Relaxed crystal structures

AcCoN3 (C2/m), relaxed in r2SCAN:
{"group": "C2/m", "cell": {"a": 10.821, "b": 4.227, "c": 7.481, "beta": 101.05}, "sites": [["Co", "4i", 0.0384, 0, 0.1518], ["Ac", "4i", 0.3338, 0, 0.2091], ["N", "4i", 0.1016, 0, 0.3716], ["N", "4i", 0.1323, 0, 0.9711], ["N", "4i", 0.1505, 0, 0.5265]]}

AcWN3 (R3c), relaxed in r2SCAN:
{"group": "R3c", "cell": {"a": 5.755, "c": 14.215}, "sites": [["Ac", "6a", 0, 0, 0.26], ["W", "6a", 0, 0, 0.0147], ["N", "18b", 0.5164, -0.0008, 0.2429]]}

MgReN3 (Cc), relaxed in r2SCAN:
{"group": "Cc", "cell": {"a": 10.177, "b": 6.34, "c": 5.584, "beta": 88.62}, "sites": [["Re", "4a", 0.177, 0.1376, 0.28], ["Mg", "4a", 0.8118, 0.1436, 0.2907], ["N", "4a", 0.2259, 0.1063, 0.6015], ["N", "4a", 0.7535, 0.1391, 0.6488], ["N", "4a", 0.0099, 0.1611, 0.2667]]}

BaReN3 (R3m), relaxed in r2SCAN:
{"group": "R3m", "cell": {"a": 5.807, "c": 7.281}, "sites": [["Ba", "3a", 0, 0, 0], ["Re", "3a", 0, 0, 0.4731], ["N", "9b", 0.1611, 0.8389, 0.3682]]}

SnTaN3 (Cc), relaxed in r2SCAN:
{"group": "Cc", "cell": {"a": 10.691, "b": 6.28, "c": 5.618, "beta": 90.98}, "sites": [["Ta", "4a", 0.175, 0.1539, 0.28], ["Sn", "4a", 0.8343, 0.1566, 0.2852], ["N", "4a", 0.2173, 0.1187, 0.6221], ["N", "4a", 0.7804, 0.1271, 0.6308], ["N", "4a", 0.0107, 0.2118, 0.2155]]}

GeTaN3 (Cc), relaxed in r2SCAN:
{"group": "Cc", "cell": {"a": 10.201, "b": 5.933, "c": 5.371, "beta": 90.16}, "sites": [["Ta", "4a", 0.175, 0.1701, 0.28], ["Ge", "4a", 0.8329, 0.1511, 0.2654], ["N", "4a", 0.2224, 0.124, 0.6345], ["N", "4a", 0.7781, 0.1016, 0.5882], ["N", "4a", 1.0011, 0.2111, 0.2223]]}
